Relaxed crystal structures

Li2MgHgSb2 (P-4m2), relaxed in r2SCAN+rVV10:
{"group": "P-4m2", "cell": {"a": 4.698, "c": 6.608}, "sites": [["Li", "1a", 0, 0, 0], ["Li", "1c", 0.5, 0.5, 0.5], ["Mg", "1b", 0.5, 0.5, 0], ["Hg", "1d", 0, 0, 0.5], ["Sb", "2g", 0, 0.5, 0.2443]]}
